Relaxed structures from a DFT study of interstitial Cu at the As core of the 30° Shockley partial in GaAs (F-43m)

They can include metastable forms and reference structures, such as a clean host or a free molecule. Learned potentials proposed many of the starting structures, and made any amorphous part.

The defect in the dipole's cell (As288CuGa288, charge -2, net moment 1 μB), relaxed in r2SCAN:
577
Lattice="21.4436 -19.6645 0.9696 20.3312 19.6645 -0.8532 0 0 16.0337" pbc="T T T"
As 12.493 9.404 -0.365
Ga 28.731 10.246 -0.277
As 17.192 6.128 -0.189
As 24.155 6.129 -0.151
Ga 19.511 6.941 -0.153
Ga 26.46 6.948 -0.202
As 19.49 9.396 -0.163
As 26.433 9.399 -0.202
Ga 14.826 10.213 -0.235
Ga 21.807 10.214 -0.153
As 14.852 12.675 -0.205
Ga 24.219 3.677 -0.1
As 21.815 12.668 -0.115
Ga 17.184 13.486 -0.129
Ga 24.129 13.493 -0.137
As 24.163 15.946 -0.059
As 17.243 15.941 -0.041
Ga 19.573 16.775 -0.011
As 12.876 -0.442 0.081
Ga 15.147 0.391 0.053
Ga 26.858 -2.856 0.234
Ga 12.954 -2.894 0.273
As 31.641 -3.583 0.394
Ga 10.721 -6.216 0.503
Ga 31.622 -6.066 0.493
As 10.697 -3.795 0.504
As 8.397 -6.985 0.614
Ga 6.144 -2.88 0.747
Ga 33.998 -2.806 0.863
As 6.241 -0.416 0.903
Ga 3.978 0.422 0.993
As 41.185 -0.425 1.112
Ga 38.909 0.414 1.168
As 4.226 2.88 1.215
As 34.159 -0.364 1.283
Ga 6.59 3.677 1.284
As 6.639 6.142 1.373
Ga 34.489 3.747 1.513
As 34.529 6.186 1.545
Ga 8.986 6.924 1.546
Ga 11.326 10.253 1.612
As 11.391 2.782 1.658
As 32.188 2.997 1.678
As 13.679 6.11 1.714
Ga 29.909 7.001 1.675
As 29.895 9.436 1.699
Ga 13.715 3.641 1.783
As 27.622 6.137 1.793
Ga 16.006 6.935 1.799
As 15.997 9.396 1.782
As 22.963 9.392 1.846
Ga 18.322 10.211 1.838
Ga 25.273 10.21 1.812
As 18.437 2.856 1.899
As 25.381 2.858 1.909
Ga 20.744 3.673 1.913
Ga 27.677 3.683 1.851
As 20.681 6.125 1.858
Ga 22.992 6.941 1.853
As 18.338 12.668 1.877
As 25.268 12.656 1.85
Ga 20.66 13.489 1.898
As 23.221 -0.418 2.048
As 30.041 -0.406 1.954
Ga 18.6 0.406 2.039
Ga 25.518 0.405 2.009
As 20.706 15.944 1.982
Ga 23.025 16.781 1.967
As 16.324 -0.423 2.064
Ga 11.612 0.337 2.051
As 18.722 -16.787 2.214
Ga 21.037 -15.957 2.184
As 21.044 -3.685 2.187
Ga 16.41 -2.875 2.197
Ga 23.354 -2.869 2.189
As 21.105 -13.501 2.256
Ga 16.5 -12.668 2.316
Ga 23.427 -12.682 2.267
As 16.505 -10.219 2.338
As 23.45 -10.225 2.291
Ga 18.813 -9.404 2.292
Ga 25.776 -9.413 2.336
As 18.792 -6.953 2.274
As 25.767 -6.955 2.306
Ga 14.167 -6.158 2.337
Ga 21.102 -6.138 2.256
As 14.123 -3.71 2.272
As 28.05 -3.677 2.282
Ga 30.37 -2.819 2.319
Ga 11.89 -9.462 2.45
Ga 28.092 -6.133 2.376
Ga 32.167 0.657 2.378
As 30.449 -10.259 2.478
As 11.886 -7.036 2.467
As 32.791 -6.933 2.533
Ga 9.559 -2.982 2.545
Ga 7.241 -6.186 2.64
As 7.248 -3.752 2.715
Ga 35.133 -6.15 2.757
As 35.186 -3.692 2.846
Ga 37.543 -2.891 2.943
Ga 7.41 0.381 2.935
As 9.6 -0.614 3.043
As 2.807 -0.418 2.97
Ga 0.533 0.42 3.028
As 37.778 -0.438 3.157
Ga 35.499 0.364 3.253
As 7.762 2.825 3.29
As 35.613 2.852 3.466
Ga 10.153 3.568 3.595
As 10.157 6.064 3.582
Ga 33.38 6.999 3.568
As 12.492 9.403 3.643
Ga 31.083 3.853 3.693
As 31.051 6.267 3.685
Ga 12.484 6.924 3.688
Ga 28.736 10.224 3.727
As 14.938 2.84 3.826
As 28.841 2.865 3.843
As 17.192 6.127 3.818
Ga 26.463 6.95 3.804
As 19.49 9.394 3.844
As 26.432 9.397 3.804
Ga 14.823 10.218 3.773
As 14.846 12.682 3.806
As 21.914 2.854 3.93
Ga 17.247 3.671 3.88
Ga 24.215 3.672 3.908
As 24.157 6.125 3.856
Ga 19.51 6.94 3.855
Ga 21.807 10.213 3.854
As 21.813 12.666 3.891
Ga 17.179 13.488 3.884
Ga 24.127 13.491 3.868
As 24.162 15.943 3.943
Ga 15.157 0.389 4.048
Ga 22.052 0.402 4.041
Ga 28.913 0.385 3.979
As 17.233 15.945 3.979
Ga 19.564 16.777 4.003
As 12.899 -0.445 4.068
As 19.758 -0.415 4.061
As 26.63 -0.419 4.055
As 22.179 -16.782 4.179
Ga 17.574 -15.964 4.237
Ga 24.516 -15.955 4.193
As 17.573 -3.687 4.211
As 24.532 -3.69 4.217
Ga 19.872 -2.867 4.179
As 17.64 -13.506 4.303
As 24.584 -13.497 4.271
Ga 19.951 -12.684 4.269
Ga 26.923 -12.694 4.339
As 19.968 -10.227 4.293
Ga 22.284 -9.41 4.292
As 15.327 -6.96 4.339
As 22.268 -6.956 4.27
Ga 17.628 -6.138 4.278
Ga 24.587 -6.143 4.294
Ga 12.958 -2.897 4.275
Ga 26.848 -2.864 4.251
As 13.047 -10.232 4.448
As 26.951 -10.227 4.353
Ga 15.348 -9.406 4.352
As 29.297 -6.933 4.406
As 31.656 -3.583 4.399
Ga 29.285 -9.409 4.456
Ga 10.734 -6.262 4.49
Ga 31.627 -6.067 4.499
As 10.724 -3.857 4.485
As 8.401 -7.005 4.615
Ga 6.136 -2.868 4.747
Ga 34.035 -2.845 4.857
As 6.215 -0.406 4.927
Ga 32.25 0.653 4.862
Ga 3.96 0.423 4.986
As 41.152 -0.422 5.139
Ga 38.865 0.412 5.209
As 4.226 2.878 5.221
As 34.368 -0.432 5.281
Ga 6.597 3.662 5.29
As 6.641 6.131 5.381
Ga 34.509 3.752 5.488
As 34.536 6.19 5.548
As 32.225 2.977 5.641
Ga 8.986 6.921 5.55
Ga 11.326 10.252 5.62
As 11.412 2.789 5.672
As 13.684 6.12 5.72
Ga 29.904 7.012 5.717
As 29.893 9.445 5.725
Ga 13.725 3.655 5.788
Ga 27.669 3.688 5.83
As 27.618 6.142 5.803
Ga 16.009 6.938 5.806
As 15.999 9.398 5.788
Ga 18.324 10.209 5.846
Ga 25.273 10.209 5.82
As 9.501 -0.617 5.943
As 30.239 -0.349 5.949
As 18.435 2.856 5.907
As 25.375 2.858 5.918
Ga 20.743 3.671 5.923
As 20.681 6.125 5.866
Ga 22.992 6.94 5.859
As 22.963 9.391 5.854
As 18.342 12.665 5.883
As 25.268 12.656 5.855
Ga 20.662 13.487 5.905
Ga 11.696 0.352 6.042
Ga 25.484 0.405 6.043
As 20.711 15.941 5.987
Ga 23.029 16.778 5.968
As 16.303 -0.42 6.081
As 23.199 -0.421 6.067
Ga 18.589 0.405 6.052
As 18.712 -16.788 6.227
Ga 21.031 -15.958 6.195
As 21.041 -3.687 6.198
Ga 16.407 -2.872 6.21
Ga 23.35 -2.871 6.2
As 21.102 -13.501 6.266
Ga 16.505 -12.665 6.321
Ga 23.425 -12.68 6.276
As 16.506 -10.217 6.347
As 23.452 -10.222 6.3
Ga 18.814 -9.404 6.302
Ga 25.778 -9.407 6.343
As 18.791 -6.953 6.284
As 25.776 -6.946 6.313
Ga 14.162 -6.153 6.35
Ga 21.1 -6.138 6.266
As 14.118 -3.706 6.283
As 28.074 -3.658 6.287
Ga 30.399 -2.782 6.318
Ga 28.104 -6.12 6.382
As 30.449 -10.262 6.485
Ga 11.886 -9.448 6.474
As 11.877 -7.019 6.491
As 32.788 -6.934 6.544
Ga 9.557 -2.97 6.464
Ga 7.241 -6.186 6.636
As 7.253 -3.752 6.705
Ga 35.128 -6.149 6.776
As 35.171 -3.689 6.881
Ga 7.518 0.375 6.935
Ga 37.523 -2.879 6.963
As 2.813 -0.421 6.97
Ga 0.546 0.42 7.031
As 37.697 -0.418 7.207
Ga 35.405 0.445 7.338
As 7.785 2.827 7.303
As 35.596 2.902 7.486
Ga 10.163 3.585 7.598
As 10.161 6.075 7.589
Ga 33.378 6.982 7.576
Ga 31.083 3.732 7.679
As 31.071 6.181 7.684
Ga 12.489 6.928 7.697
As 12.494 9.406 7.651
Ga 28.731 10.248 7.737
As 14.933 2.849 7.835
As 28.811 2.887 7.842
As 17.191 6.128 7.827
Ga 26.46 6.949 7.815
As 26.433 9.4 7.814
Ga 14.827 10.214 7.781
As 14.853 12.675 7.812
Ga 28.997 0.443 7.913
As 21.916 2.855 7.94
Ga 17.248 3.671 7.89
Ga 24.218 3.677 7.917
As 24.155 6.129 7.866
Ga 19.51 6.94 7.864
As 19.49 9.395 7.854
Ga 21.807 10.213 7.863
As 21.814 12.668 7.9
Ga 17.185 13.486 7.888
Ga 24.129 13.491 7.874
As 24.163 15.944 7.949
As 26.698 -0.408 8.032
As 17.244 15.941 7.976
Ga 19.575 16.775 8.007
As 12.826 -0.443 8.092
As 19.75 -0.417 8.071
Ga 15.108 0.399 8.057
Ga 22.04 0.402 8.056
As 22.183 -16.782 8.184
Ga 24.517 -15.955 8.197
As 17.569 -3.69 8.221
As 24.54 -3.683 8.223
Ga 19.869 -2.869 8.189
Ga 17.576 -15.958 8.252
As 17.639 -13.5 8.314
As 24.585 -13.497 8.279
Ga 19.951 -12.682 8.279
Ga 26.923 -12.692 8.341
As 19.97 -10.225 8.302
Ga 22.286 -9.408 8.3
As 15.322 -6.963 8.349
As 22.272 -6.953 8.277
Ga 17.625 -6.14 8.287
Ga 24.592 -6.138 8.3
Ga 12.948 -2.892 8.282
Ga 26.858 -2.856 8.251
As 26.951 -10.226 8.359
Ga 15.344 -9.411 8.362
As 29.294 -6.934 8.415
As 31.641 -3.584 8.411
As 13.043 -10.242 8.46
Ga 29.285 -9.411 8.462
Ga 10.705 -6.185 8.49
Ga 31.622 -6.066 8.509
As 10.677 -3.752 8.475
As 8.393 -6.983 8.623
Ga 6.146 -2.893 8.747
Ga 33.998 -2.807 8.88
As 6.255 -0.429 8.887
Ga 3.988 0.42 8.97
As 41.184 -0.426 9.138
Ga 38.909 0.413 9.191
As 4.232 2.877 9.223
As 34.16 -0.365 9.302
Ga 6.596 3.678 9.287
As 6.641 6.143 9.383
Ga 34.489 3.747 9.531
As 34.529 6.187 9.565
Ga 8.988 6.925 9.559
Ga 11.328 10.254 9.629
As 11.405 2.813 9.681
As 32.188 2.998 9.696
As 13.684 6.123 9.732
Ga 29.91 7.007 9.693
As 29.893 9.445 9.717
Ga 13.73 3.659 9.804
As 27.623 6.141 9.81
Ga 16.011 6.941 9.817
As 16 9.4 9.799
Ga 25.273 10.209 9.828
As 18.434 2.857 9.916
As 25.382 2.86 9.926
Ga 20.742 3.672 9.93
Ga 27.678 3.686 9.868
As 20.68 6.125 9.876
Ga 22.991 6.94 9.87
As 22.963 9.392 9.863
Ga 18.325 10.214 9.855
As 18.342 12.671 9.894
As 25.265 12.656 9.865
Ga 20.665 13.492 9.915
As 30.042 -0.406 9.971
Ga 25.52 0.407 10.025
As 20.715 15.947 9.999
Ga 23.036 16.784 9.979
As 16.289 -0.417 10.075
As 23.222 -0.417 10.064
Ga 11.665 0.391 10.071
Ga 18.577 0.405 10.053
As 18.723 -16.788 10.232
Ga 21.037 -15.957 10.201
As 21.045 -3.685 10.205
Ga 16.398 -2.869 10.214
Ga 23.355 -2.869 10.206
As 21.105 -13.501 10.273
Ga 16.5 -12.668 10.334
Ga 23.427 -12.682 10.284
As 23.45 -10.225 10.308
Ga 18.813 -9.405 10.31
As 18.792 -6.953 10.291
As 25.768 -6.955 10.322
Ga 21.102 -6.137 10.274
As 14.106 -3.698 10.292
As 28.051 -3.677 10.298
Ga 30.371 -2.819 10.336
As 16.505 -10.219 10.356
Ga 25.776 -9.412 10.351
Ga 14.155 -6.147 10.354
Ga 28.093 -6.134 10.392
Ga 32.167 0.657 10.396
As 30.45 -10.258 10.493
Ga 11.877 -9.421 10.47
As 11.858 -6.981 10.486
As 32.792 -6.933 10.55
Ga 9.535 -2.985 10.517
Ga 7.239 -6.193 10.654
As 7.238 -3.76 10.723
As 9.559 -0.59 10.706
Ga 35.134 -6.149 10.774
As 35.187 -3.692 10.863
Ga 7.4 0.429 10.901
Ga 37.544 -2.891 10.961
As 2.844 -0.415 10.977
Ga 0.558 0.417 11.045
As 37.778 -0.439 11.179
Ga 35.5 0.363 11.272
As 7.764 2.851 11.307
As 35.615 2.851 11.483
Ga 10.157 3.583 11.618
As 10.157 6.075 11.6
Ga 33.376 7.009 11.581
Ga 31.083 3.855 11.709
As 31.05 6.27 11.701
Ga 12.487 6.928 11.708
As 12.493 9.406 11.661
Ga 28.738 10.232 11.746
As 14.939 2.846 11.847
As 17.193 6.129 11.837
Ga 26.464 6.954 11.821
As 26.433 9.402 11.822
Ga 14.825 10.22 11.791
As 14.848 12.684 11.823
As 21.914 2.855 11.946
As 28.841 2.867 11.86
Ga 17.25 3.674 11.9
Ga 24.216 3.673 11.924
As 24.159 6.127 11.872
Ga 19.512 6.942 11.873
As 19.492 9.397 11.862
Ga 21.809 10.215 11.872
As 21.817 12.669 11.909
Ga 17.181 13.49 11.902
Ga 24.132 13.493 11.886
Ga 28.914 0.385 11.995
As 17.238 15.946 11.996
As 24.168 15.948 11.961
Ga 19.571 16.778 12.02
As 12.862 -0.425 12.108
As 19.753 -0.415 12.068
As 26.631 -0.419 12.07
Ga 15.139 0.393 12.077
Ga 22.049 0.403 12.052
As 22.185 -16.784 12.193
Ga 24.52 -15.96 12.204
As 17.568 -3.686 12.224
As 24.533 -3.69 12.233
Ga 19.869 -2.866 12.194
Ga 17.576 -15.965 12.254
As 17.641 -13.507 12.319
As 24.587 -13.5 12.286
Ga 19.952 -12.685 12.286
Ga 26.923 -12.689 12.349
As 19.969 -10.228 12.31
Ga 22.285 -9.411 12.309
As 22.27 -6.956 12.286
Ga 17.625 -6.136 12.292
Ga 24.588 -6.143 12.31
Ga 12.94 -2.88 12.296
Ga 26.849 -2.864 12.267
As 26.951 -10.224 12.367
Ga 15.346 -9.402 12.367
As 15.322 -6.956 12.351
As 29.297 -6.933 12.422
As 31.656 -3.583 12.416
As 13.041 -10.217 12.458
Ga 29.286 -9.409 12.472
Ga 10.715 -6.195 12.528
Ga 31.627 -6.066 12.515
As 10.675 -3.764 12.527
As 8.4 -6.994 12.636
Ga 6.149 -2.882 12.764
Ga 34.035 -2.846 12.874
As 6.278 -0.416 12.917
Ga 32.248 0.653 12.879
Cu 9.64 -0.643 13.002
Ga 4.003 0.42 13.002
As 41.167 -0.421 13.154
Ga 38.876 0.412 13.225
As 4.23 2.879 13.236
As 34.366 -0.432 13.299
Ga 6.587 3.685 13.305
As 6.639 6.148 13.394
Ga 34.509 3.753 13.501
As 34.536 6.191 13.556
Ga 8.986 6.928 13.57
Ga 11.327 10.254 13.638
As 11.403 2.808 13.695
As 32.225 2.978 13.657
As 13.684 6.12 13.74
Ga 29.904 7.014 13.734
As 29.893 9.448 13.742
Ga 13.728 3.655 13.812
Ga 27.67 3.689 13.846
As 27.618 6.144 13.82
Ga 16.01 6.94 13.825
As 16 9.399 13.805
Ga 25.275 10.212 13.838
As 18.437 2.857 13.925
As 25.375 2.859 13.934
Ga 20.745 3.672 13.94
As 20.683 6.126 13.884
Ga 22.994 6.942 13.876
As 22.965 9.394 13.872
Ga 18.325 10.211 13.863
As 18.344 12.666 13.9
As 25.27 12.661 13.876
Ga 20.665 13.489 13.923
As 30.238 -0.349 13.966
As 20.717 15.944 14.004
Ga 23.037 16.781 13.99
As 16.312 -0.42 14.093
As 23.198 -0.421 14.08
Ga 11.641 0.379 14.102
Ga 18.595 0.406 14.063
Ga 25.484 0.405 14.058
As 18.716 -16.788 14.243
Ga 21.035 -15.96 14.21
As 21.041 -3.686 14.211
Ga 16.403 -2.872 14.223
Ga 23.35 -2.871 14.215
As 21.105 -13.502 14.282
Ga 16.505 -12.665 14.336
Ga 23.428 -12.682 14.292
As 23.453 -10.224 14.316
Ga 18.814 -9.404 14.316
As 18.791 -6.953 14.296
As 25.776 -6.947 14.33
Ga 21.1 -6.138 14.281
As 14.111 -3.702 14.296
As 28.074 -3.658 14.304
Ga 30.399 -2.782 14.335
As 16.507 -10.217 14.359
Ga 25.779 -9.407 14.36
Ga 14.161 -6.15 14.364
Ga 28.104 -6.12 14.399
As 30.449 -10.257 14.503
Ga 11.883 -9.436 14.485
As 11.872 -7.003 14.506
As 32.789 -6.932 14.561
Ga 9.536 -2.924 14.586
Ga 7.245 -6.184 14.661
As 7.246 -3.747 14.738
Ga 35.129 -6.148 14.793
As 35.172 -3.688 14.897
Ga 37.524 -2.878 14.978
As 2.845 -0.418 14.99
Ga 0.567 0.418 15.044
Ga 7.445 0.404 14.956
As 37.698 -0.417 15.219
As 9.627 -0.565 15.31
As 7.756 2.847 15.315
Ga 35.406 0.446 15.352
As 35.596 2.904 15.5
Ga 10.146 3.584 15.626
As 10.155 6.075 15.608
Ga 33.38 6.976 15.585
Ga 31.082 3.73 15.695
As 31.071 6.179 15.699
Ga 12.485 6.925 15.717
Ga 28.995 0.442 15.93
As 14.938 2.842 15.854
As 28.811 2.886 15.858
Ga 17.248 3.672 15.908
As 26.696 -0.408 16.048
As 21.918 2.855 15.956
As 19.757 -0.418 16.083
Ga 22.045 0.402 16.07
As 22.186 -16.784 16.202
Ga 24.519 -15.957 16.217
As 17.572 -3.692 16.232
As 24.539 -3.683 16.239
Ga 19.871 -2.869 16.203
Ga 17.577 -15.958 16.267
As 17.639 -13.5 16.329
As 24.587 -13.499 16.296
Ga 19.951 -12.682 16.294
As 19.969 -10.225 16.318
Ga 22.286 -9.408 16.316
As 22.272 -6.953 16.293
Ga 17.627 -6.142 16.301
Ga 24.591 -6.139 16.317
Ga 26.923 -12.69 16.362
As 26.95 -10.225 16.378
Ga 15.346 -9.414 16.375
As 15.325 -6.966 16.359
As 29.294 -6.934 16.432
As 13.046 -10.251 16.463
Ga 29.285 -9.409 16.481
